Relaxed surfaces of Ru9GeZn6Sb8 (Fm-3m)

Miller indices refer to the conventional cell with roughly a = 11.9 Å. A slab's termination, or an adsorbate's site, needn't be the most stable one. Unless it was free, the lattice is the bulk crystal's, which may come from another functional.

A (110) slab (2 Ge, 18 Ru, 16 Sb and 12 Zn atoms), relaxed in RPBE with the first 24 atoms held:
48
Lattice="8.5555 0 0 0 12.0993 0 0 0 21.0499" pbc="T T F"
Sb 1.926 6.05 9.136
Sb 6.63 6.05 9.136
Ru 0 1.486 9.312
Zn 2.139 3.025 9.349
Zn 6.417 3.025 9.349
Zn 2.139 9.074 9.349
Zn 6.417 9.074 9.349
Ru 0 10.613 9.312
Ru 4.278 4.564 9.386
Ru 4.278 7.536 9.386
Sb 2.352 0 9.562
Sb 6.203 0 9.562
Zn 0 0 11.488
Ru 4.278 0 11.488
Sb 4.278 2.723 11.488
Sb 0 3.025 11.488
Ru 2.176 4.564 11.488
Ru 6.379 4.564 11.488
Zn 0 6.05 11.488
Ge 4.278 6.05 11.488
Ru 2.176 7.536 11.488
Ru 6.379 7.536 11.488
Sb 0 9.074 11.488
Sb 4.278 9.376 11.488
Zn 4.278 0 6.899
Ge 0 0 7.016
Sb 4.278 2.951 7.149
Sb 4.278 9.148 7.149
Zn 4.278 6.05 7.213
Ru 2.08 1.436 7.305
Ru 6.475 1.436 7.305
Sb 0 3.312 7.282
Sb 0 8.787 7.282
Ru 2.08 10.664 7.305
Ru 6.475 10.664 7.305
Ru 0 6.05 7.442
Sb 2.248 0 13.381
Sb 6.308 0 13.381
Ru 4.278 4.507 13.492
Ru 4.278 7.593 13.492
Ru 0 1.455 13.557
Ru 0 10.644 13.557
Zn 2.166 2.938 13.706
Zn 6.39 2.938 13.706
Zn 2.166 9.161 13.706
Zn 6.39 9.161 13.706
Sb 2.098 6.05 13.869
Sb 6.458 6.05 13.869

A (110) slab (2 Ge, 18 Ru, 16 Sb and 12 Zn atoms), relaxed in RPBE with the first 24 atoms held:
48
Lattice="8.5555 0 0 0 12.0993 0 0 0 21.0499" pbc="T T F"
Zn 4.278 0 5.649
Ge 0 0 5.766
Sb 4.278 2.951 5.899
Sb 4.278 9.148 5.899
Sb 0 3.312 6.032
Zn 4.278 6.05 5.963
Sb 0 8.787 6.032
Ru 2.08 1.436 6.055
Ru 6.475 1.436 6.055
Ru 2.08 10.664 6.055
Ru 6.475 10.664 6.055
Ru 0 6.05 6.192
Sb 1.926 6.05 7.886
Sb 6.63 6.05 7.886
Ru 0 1.486 8.062
Zn 2.139 3.025 8.099
Zn 6.417 3.025 8.099
Ru 4.278 4.564 8.136
Ru 4.278 7.536 8.136
Zn 2.139 9.074 8.099
Zn 6.417 9.074 8.099
Ru 0 10.613 8.062
Sb 2.352 0 8.312
Sb 6.203 0 8.312
Zn 0 0 10.166
Sb 0 3.013 10.209
Ru 2.154 4.558 10.206
Ru 6.401 4.558 10.206
Ge 4.278 6.05 10.247
Ru 2.154 7.541 10.206
Ru 6.401 7.541 10.206
Sb 0 9.087 10.209
Ru 4.278 0 10.271
Sb 4.278 2.712 10.262
Sb 4.278 9.387 10.262
Zn 0 6.05 10.459
Sb 2.239 0 12.115
Sb 6.316 0 12.115
Ru 4.278 4.507 12.231
Ru 4.278 7.592 12.231
Ru 0 1.449 12.272
Ru 0 10.651 12.272
Zn 2.151 2.945 12.449
Zn 6.404 2.945 12.449
Zn 2.151 9.154 12.449
Zn 6.404 9.154 12.449
Sb 2.107 6.05 12.625
Sb 6.448 6.05 12.625

A (110) slab (2 Ge, 18 Ru, 16 Sb and 12 Zn atoms), relaxed in RPBE with the first 24 atoms held:
48
Lattice="8.5555 0 0 0 12.0993 0 0 0 21.0499" pbc="T T F"
Sb 2.098 6.05 5.931
Sb 6.458 6.05 5.931
Zn 2.166 2.938 6.094
Zn 6.39 2.938 6.094
Zn 2.166 9.161 6.094
Zn 6.39 9.161 6.094
Ru 0 1.455 6.243
Ru 0 10.644 6.243
Ru 4.278 4.507 6.308
Ru 4.278 7.593 6.308
Sb 2.248 0 6.419
Sb 6.308 0 6.419
Zn 0 0 8.312
Ru 4.278 0 8.312
Sb 4.278 2.723 8.312
Sb 0 3.025 8.312
Ru 2.176 4.564 8.312
Ru 6.379 4.564 8.312
Zn 0 6.05 8.312
Ge 4.278 6.05 8.312
Ru 2.176 7.536 8.312
Ru 6.379 7.536 8.312
Sb 0 9.074 8.312
Sb 4.278 9.376 8.312
Sb 2.336 0 10.238
Sb 6.219 0 10.238
Ru 4.278 4.554 10.402
Ru 4.278 7.546 10.402
Ru 0 1.488 10.494
Zn 2.127 3.05 10.478
Zn 6.428 3.05 10.478
Zn 2.127 9.049 10.478
Zn 6.428 9.049 10.478
Ru 0 10.611 10.494
Sb 1.908 6.05 10.584
Sb 6.648 6.05 10.584
Ru 0 6.05 12.304
Ru 2.078 1.435 12.5
Ru 6.478 1.435 12.5
Sb 0 3.317 12.522
Zn 4.278 6.05 12.54
Sb 0 8.782 12.522
Ru 2.078 10.664 12.5
Ru 6.478 10.664 12.5
Sb 4.278 2.944 12.646
Sb 4.278 9.155 12.646
Ge 0 0 12.792
Zn 4.278 0 12.896

A (110) slab with H added as an adsorbate (2 Ge, 1 H, 18 Ru, 16 Sb and 12 Zn atoms), relaxed in RPBE with the first 24 atoms held:
49
Lattice="8.5555 0 0 0 12.0993 0 0 0 21.0499" pbc="T T F"
Zn 4.278 0 5.649
Ge 0 0 5.766
Sb 4.278 2.951 5.899
Sb 4.278 9.148 5.899
Sb 0 3.312 6.032
Zn 4.278 6.05 5.963
Sb 0 8.787 6.032
Ru 2.08 1.436 6.055
Ru 6.475 1.436 6.055
Ru 2.08 10.664 6.055
Ru 6.475 10.664 6.055
Ru 0 6.05 6.192
Sb 1.926 6.05 7.886
Sb 6.63 6.05 7.886
Ru 0 1.486 8.062
Zn 2.139 3.025 8.099
Zn 6.417 3.025 8.099
Ru 4.278 4.564 8.136
Ru 4.278 7.536 8.136
Zn 2.139 9.074 8.099
Zn 6.417 9.074 8.099
Ru 0 10.613 8.062
Sb 2.352 0 8.312
Sb 6.203 0 8.312
Sb 0.001 3.022 10.186
Ru 2.154 4.552 10.211
Ru 6.404 4.554 10.209
Ru 2.159 7.524 10.18
Ru 6.399 7.525 10.18
Sb 0.002 9.1 10.246
Zn 8.553 12.09 10.169
Ru 4.278 0.011 10.28
Sb 4.279 2.721 10.261
Ge 4.279 6.074 10.25
Sb 4.277 9.397 10.281
Zn 0.001 6.063 10.454
Sb 2.243 0.032 12.121
Sb 6.316 0.029 12.127
Ru 0.001 1.457 12.242
Ru 4.279 4.538 12.217
Ru 4.279 7.621 12.231
Zn 2.157 2.962 12.436
Zn 6.401 2.962 12.435
Ru 0.007 10.65 12.379
Zn 2.096 9.116 12.466
Zn 6.462 9.128 12.455
Sb 2.101 6.076 12.621
Sb 6.457 6.077 12.62
H 0.04 9.202 13.212

A (110) slab with H added as an adsorbate (2 Ge, 1 H, 18 Ru, 16 Sb and 12 Zn atoms), relaxed in RPBE with the first 24 atoms held:
49
Lattice="8.5555 0 0 0 12.0993 0 0 0 21.0499" pbc="T T F"
Sb 2.098 6.05 5.931
Sb 6.458 6.05 5.931
Zn 2.166 2.938 6.094
Zn 6.39 2.938 6.094
Zn 2.166 9.161 6.094
Zn 6.39 9.161 6.094
Ru 0 1.455 6.243
Ru 0 10.644 6.243
Ru 4.278 4.507 6.308
Ru 4.278 7.593 6.308
Sb 2.248 0 6.419
Sb 6.308 0 6.419
Zn 0 0 8.312
Ru 4.278 0 8.312
Sb 4.278 2.723 8.312
Sb 0 3.025 8.312
Ru 2.176 4.564 8.312
Ru 6.379 4.564 8.312
Zn 0 6.05 8.312
Ge 4.278 6.05 8.312
Ru 2.176 7.536 8.312
Ru 6.379 7.536 8.312
Sb 0 9.074 8.312
Sb 4.278 9.376 8.312
Sb 6.227 0 10.228
Sb 2.322 0 10.255
Ru 4.282 4.552 10.398
Ru 4.282 7.547 10.398
Ru 0.013 1.494 10.493
Zn 2.146 3.038 10.494
Zn 6.425 3.048 10.463
Zn 2.146 9.061 10.494
Zn 6.425 9.051 10.463
Ru 0.013 10.605 10.493
Sb 1.918 6.05 10.585
Sb 6.652 6.05 10.586
Ru 0.012 6.05 12.306
Ru 6.457 1.458 12.479
Sb 8.551 3.321 12.515
Sb 8.551 8.779 12.515
Ru 6.457 10.642 12.479
Ru 2.049 1.423 12.565
Zn 4.288 6.05 12.555
Ru 2.049 10.676 12.565
Ge 8.498 0 12.74
Sb 4.26 2.99 12.682
Sb 4.26 9.109 12.682
Zn 4.359 0 12.905
H 2.64 0 13.593

A (311) slab (2 Ge, 18 Ru, 16 Sb and 12 Zn atoms), relaxed in RPBE with the first 19 atoms held:
48
Lattice="8.5555 0 0 -4.2778 14.1877 0 0 0 21.2681" pbc="T T F"
Ru 2.102 0.634 9.514
Ru 6.454 0.634 9.514
Ru 4.278 7.716 9.45
Sb 0 5.159 9.946
Sb -1.926 12.06 9.855
Sb 1.926 12.06 9.855
Sb 4.278 5.031 10.219
Ru 0 2.535 10.41
Ge 0 0 10.858
Zn 4.278 0 10.858
Zn -2.139 7.094 10.858
Zn 2.139 7.094 10.858
Ru 4.278 11.653 11.306
Sb 0 9.157 11.497
Sb 4.278 9.029 11.77
Sb 2.352 2.128 11.861
Sb 6.203 2.128 11.861
Ru -2.176 13.554 12.202
Ru 2.176 13.554 12.202
Ge 4.278 6.272 7.125
Zn 0 5.747 7.191
Zn -2.26 13.399 7.254
Zn 2.26 13.399 7.254
Sb 0 1.373 7.845
Ru 4.278 3.947 7.861
Sb 4.278 1.33 8.132
Sb -1.857 8.502 8.384
Sb 1.857 8.502 8.384
Ru 2.241 5.851 8.484
Ru 6.314 5.851 8.484
Ru 4.278 12.871 8.674
Zn 1.989 3.258 8.814
Zn 6.566 3.258 8.814
Zn 4.278 10.253 8.917
Ru 0 10.206 9.186
Ru 0 6.443 12.321
Ru 4.278 4.001 12.532
Zn 0 3.936 12.761
Ru 0 1.355 12.933
Zn -2.266 10.981 12.882
Zn 2.266 10.981 12.882
Ru -2.017 8.404 13.067
Ru 2.017 8.404 13.067
Sb 2.377 5.756 13.344
Sb 6.178 5.756 13.344
Sb 0 12.686 13.482
Sb 4.278 13.031 13.824
Ru 0 10.064 13.871

A (311) slab (2 Ge, 18 Ru, 16 Sb and 12 Zn atoms), relaxed in RPBE with the first 24 atoms held:
48
Lattice="8.5555 0 0 -4.2778 14.1877 0 0 0 21.2681" pbc="T T F"
Zn 0 5.747 5.941
Ge 4.278 6.272 5.875
Zn -2.26 13.399 6.004
Zn 2.26 13.399 6.004
Sb 0 1.373 6.595
Ru 4.278 3.947 6.611
Sb 4.278 1.33 6.882
Sb -1.857 8.502 7.134
Sb 1.857 8.502 7.134
Ru 2.241 5.851 7.234
Ru 6.314 5.851 7.234
Ru 4.278 12.871 7.424
Zn 1.989 3.258 7.564
Zn 6.566 3.258 7.564
Zn 4.278 10.253 7.667
Ru 0 10.206 7.936
Ru 4.278 7.716 8.2
Ru 2.102 0.634 8.264
Ru 6.454 0.634 8.264
Sb -1.926 12.06 8.605
Sb 1.926 12.06 8.605
Sb 0 5.159 8.696
Sb 4.278 5.031 8.969
Ru 0 2.535 9.16
Zn 4.278 0.071 9.601
Zn 2.152 7.003 9.589
Zn 6.404 7.003 9.589
Ge 4.278 14.149 9.591
Ru 4.278 11.61 10.084
Sb 0 9.026 10.185
Sb 4.278 8.956 10.595
Sb 2.36 2.106 10.67
Sb 6.196 2.106 10.67
Ru -2.109 13.517 10.898
Ru 2.109 13.517 10.898
Ru 0 6.392 11.065
Ru 4.278 3.984 11.286
Zn 0 3.892 11.521
Zn -2.227 10.924 11.561
Zn 2.227 10.924 11.561
Ru 0 1.3 11.654
Ru -1.995 8.342 11.81
Ru 1.995 8.342 11.81
Sb 2.375 5.71 12.115
Sb 6.18 5.71 12.115
Sb 0 12.601 12.229
Sb 4.278 12.975 12.498
Ru 0 9.963 12.579

A (311) slab (2 Ge, 18 Ru, 16 Sb and 12 Zn atoms), relaxed in RPBE with the first 24 atoms held:
48
Lattice="8.5555 0 0 -4.2778 14.1877 0 0 0 21.2681" pbc="T T F"
Ru 0 10.064 6.147
Sb 4.278 13.031 6.194
Sb 0 12.686 6.536
Sb 2.377 5.756 6.674
Sb 6.178 5.756 6.674
Ru -2.017 8.404 6.951
Ru 2.017 8.404 6.951
Ru 0 1.355 7.086
Zn -2.266 10.981 7.136
Zn 2.266 10.981 7.136
Zn 0 3.936 7.257
Ru 4.278 4.001 7.486
Ru 0 6.443 7.698
Ru -2.176 13.554 7.816
Ru 2.176 13.554 7.816
Sb 2.352 2.128 8.157
Sb 6.203 2.128 8.157
Sb 4.278 9.029 8.248
Sb 0 9.157 8.521
Ru 4.278 11.653 8.712
Ge 0 0 9.16
Zn 4.278 0 9.16
Zn -2.139 7.094 9.16
Zn 2.139 7.094 9.16
Ru 0 2.496 9.774
Sb 4.278 5.086 9.812
Sb 0 5.158 9.97
Sb -1.926 11.999 10.051
Sb 1.926 11.999 10.051
Ru 2.13 0.685 10.524
Ru 6.426 0.685 10.524
Ru 4.278 7.826 10.668
Ru 0 10.222 10.816
Zn 4.278 10.308 11.158
Zn 1.981 3.287 11.28
Zn 6.575 3.287 11.28
Ru 4.278 12.885 11.304
Ru 2.225 5.871 11.508
Ru 6.33 5.871 11.508
Sb -1.832 8.513 11.639
Sb 1.832 8.513 11.639
Sb 4.278 1.421 11.847
Ru 4.278 4.018 12.203
Sb 0 1.33 12.258
Zn -2.204 13.326 12.655
Zn 2.204 13.326 12.655
Zn 0 5.574 12.789
Ge 4.278 6.367 12.846

A (311) slab with H added as an adsorbate (2 Ge, 1 H, 18 Ru, 16 Sb and 12 Zn atoms), relaxed in RPBE with the first 24 atoms held:
49
Lattice="8.5555 0 0 -4.2778 14.1877 0 0 0 21.2681" pbc="T T F"
Zn 0 5.747 5.941
Ge 4.278 6.272 5.875
Zn -2.26 13.399 6.004
Zn 2.26 13.399 6.004
Sb 0 1.373 6.595
Ru 4.278 3.947 6.611
Sb 4.278 1.33 6.882
Sb -1.857 8.502 7.134
Sb 1.857 8.502 7.134
Ru 2.241 5.851 7.234
Ru 6.314 5.851 7.234
Ru 4.278 12.871 7.424
Zn 1.989 3.258 7.564
Zn 6.566 3.258 7.564
Zn 4.278 10.253 7.667
Ru 0 10.206 7.936
Ru 4.278 7.716 8.2
Ru 2.102 0.634 8.264
Ru 6.454 0.634 8.264
Sb -1.926 12.06 8.605
Sb 1.926 12.06 8.605
Sb 0 5.159 8.696
Sb 4.278 5.031 8.969
Ru 0 2.535 9.16
Zn 4.28 0.063 9.596
Zn 2.142 7.02 9.59
Zn 6.401 7.028 9.582
Ge -4.267 14.152 9.593
Ru 4.29 11.613 10.05
Sb -0.015 9.039 10.209
Sb 4.26 8.972 10.609
Sb 2.353 2.094 10.664
Sb 6.203 2.104 10.669
Ru -2.101 13.503 10.9
Ru 2.126 13.527 10.884
Ru -0.019 6.378 11.056
Ru 4.269 3.975 11.284
Zn 0.004 3.877 11.521
Zn -2.24 10.919 11.562
Zn 2.293 10.933 11.648
Ru 0.004 1.284 11.669
Ru 1.978 8.347 11.818
Ru -2.033 8.307 11.866
Sb 2.357 5.707 12.101
Sb 6.162 5.696 12.09
Sb 0.033 12.63 12.212
Sb 4.285 12.949 12.518
Ru 0.018 10.007 12.573
H -1.638 9.519 13.161

A (311) slab with H added as an adsorbate (2 Ge, 1 H, 18 Ru, 16 Sb and 12 Zn atoms), relaxed in RPBE with the first 24 atoms held:
49
Lattice="8.5555 0 0 -4.2778 14.1877 0 0 0 21.2681" pbc="T T F"
Ru 0 10.064 6.147
Sb 4.278 13.031 6.194
Sb 0 12.686 6.536
Sb 2.377 5.756 6.674
Sb 6.178 5.756 6.674
Ru -2.017 8.404 6.951
Ru 2.017 8.404 6.951
Ru 0 1.355 7.086
Zn -2.266 10.981 7.136
Zn 2.266 10.981 7.136
Zn 0 3.936 7.257
Ru 4.278 4.001 7.486
Ru 0 6.443 7.698
Ru -2.176 13.554 7.816
Ru 2.176 13.554 7.816
Sb 2.352 2.128 8.157
Sb 6.203 2.128 8.157
Sb 4.278 9.029 8.248
Sb 0 9.157 8.521
Ru 4.278 11.653 8.712
Ge 0 0 9.16
Zn 4.278 0 9.16
Zn -2.139 7.094 9.16
Zn 2.139 7.094 9.16
Ru -0.018 2.48 9.726
Sb 4.281 5.305 9.659
Sb 0.015 5.131 9.988
Sb -1.918 11.995 10.05
Sb 1.924 12.005 10.061
Ru 2.211 0.742 10.497
Ru 6.36 0.733 10.49
Ru 4.316 2.849 10.583
Ru 4.258 7.791 10.624
Ru 0.005 10.174 10.843
Zn 4.283 10.311 11.143
Zn 1.909 3.268 11.266
Ru 4.29 12.93 11.29
Zn 6.703 3.294 11.384
Ru 6.354 5.885 11.427
Ru 2.253 5.799 11.56
Sb -1.91 8.512 11.741
Sb 1.914 8.505 11.718
Sb 4.29 0.882 12.344
Sb 0.02 1.301 12.268
Ge 4.398 4.74 12.441
Zn -0.05 6.097 12.701
Zn -2.185 13.306 12.65
Zn 2.221 13.329 12.664
H 1.51 5.002 12.848

A (311) slab with H added as an adsorbate (2 Ge, 1 H, 18 Ru, 16 Sb and 12 Zn atoms), relaxed in RPBE with the first 24 atoms held:
49
Lattice="8.5555 0 0 -4.2778 14.1877 0 0 0 21.2681" pbc="T T F"
Ru 0 10.064 6.147
Sb 4.278 13.031 6.194
Sb 0 12.686 6.536
Sb 2.377 5.756 6.674
Sb 6.178 5.756 6.674
Ru -2.017 8.404 6.951
Ru 2.017 8.404 6.951
Ru 0 1.355 7.086
Zn -2.266 10.981 7.136
Zn 2.266 10.981 7.136
Zn 0 3.936 7.257
Ru 4.278 4.001 7.486
Ru 0 6.443 7.698
Ru -2.176 13.554 7.816
Ru 2.176 13.554 7.816
Sb 2.352 2.128 8.157
Sb 6.203 2.128 8.157
Sb 4.278 9.029 8.248
Sb 0 9.157 8.521
Ru 4.278 11.653 8.712
Ge 0 0 9.16
Zn 4.278 0 9.16
Zn -2.139 7.094 9.16
Zn 2.139 7.094 9.16
Ru 0 2.524 9.686
Sb 4.278 5.31 9.653
Sb 0 5.148 9.991
Sb -1.92 12.011 10.043
Sb 1.92 12.011 10.042
Ru 2.162 0.726 10.469
Ru 6.394 0.726 10.469
Ru 4.278 2.844 10.564
Ru 4.278 7.814 10.637
Ru 0 10.176 10.842
Zn 4.279 10.3 11.117
Zn 1.885 3.277 11.354
Zn 6.671 3.277 11.355
Ru 2.223 5.844 11.443
Ru 6.333 5.844 11.443
Ru 4.278 12.919 11.457
Sb -1.891 8.48 11.73
Sb 1.891 8.48 11.73
Sb 4.277 0.881 12.328
Sb 0 1.343 12.252
Ge 4.278 4.76 12.421
H 4.27 11.566 12.481
Zn -2.159 13.366 12.675
Zn 2.159 13.367 12.674
Zn 0 5.824 12.778
